Relaxed crystal structures

KInCl3 (R-3), relaxed in r2SCAN+rVV10:
{"group": "R-3", "cell": {"a": 7.141, "c": 21.051}, "sites": [["K", "6c", 0, 0, 0.3357], ["In", "6c", 0, 0, 0.0645], ["Cl", "18f", -0.0053, 0.3246, 0.0982]]}

InSbCl6 (R3), relaxed in r2SCAN+rVV10:
{"group": "R3", "cell": {"a": 6.607, "c": 17.66}, "sites": [["In", "3a", 0, 0, 0.3423], ["Sb", "3a", 0, 0, 0.675], ["Cl", "9b", 0.0097, 0.366, 0.0936], ["Cl", "9b", 0.0232, 0.6731, 0.9281]]}

HgInCl4 (P-1), relaxed in r2SCAN+rVV10:
{"group": "P-1", "cell": {"a": 6.522, "b": 9.537, "c": 6.302, "alpha": 114.67, "beta": 111.71, "gamma": 87.25}, "sites": [["In", "2i", 0.2658, 0.1133, 0.0671], ["Hg", "2i", 0.8446, 0.4372, 0.5208], ["Cl", "2i", 1.0359, 0.0952, 0.3136], ["Cl", "2i", 0.5324, 0.1067, 0.8562], ["Cl", "2i", 0.5251, 0.3078, 0.5137], ["Cl", "2i", 1.1007, 0.3233, 0.9673]]}

InCl3 (P63/mcm), relaxed in r2SCAN+rVV10:
{"group": "P6_3/mcm", "cell": {"a": 6.246, "c": 6.479}, "sites": [["In", "2b", 0, 0, 0], ["Cl", "6g", 0.3132, 0, 0.25]]}

InGaCl6 (P312), relaxed in r2SCAN+rVV10:
{"group": "P312", "cell": {"a": 6.208, "c": 5.939}, "sites": [["In", "1c", "1/3", "2/3", 0], ["Ga", "1e", "2/3", "1/3", 0], ["Cl", "6l", 0.9817, 0.3419, 0.2339]]}

Cs2AgInCl6 (Fm-3m), relaxed in r2SCAN+rVV10:
{"group": "Fm-3m", "cell": {"a": 10.423}, "sites": [["In", "4a", 0, 0, 0], ["Ag", "4b", 0.5, 0.5, 0.5], ["Cs", "8c", 0.25, 0.25, 0.25], ["Cl", "24e", 0.2424, 0, 0]]}

InCl3 (C2/m), relaxed in optB86b-vdW:
{"group": "C2/m", "cell": {"a": 6.44, "b": 11.142, "c": 6.309, "beta": 109.51}, "sites": [["In", "4g", 0, 0.1664, 0], ["Cl", "4i", 0.2284, 0, 0.2464], ["Cl", "8j", 0.2462, 0.1745, 0.7574]]}
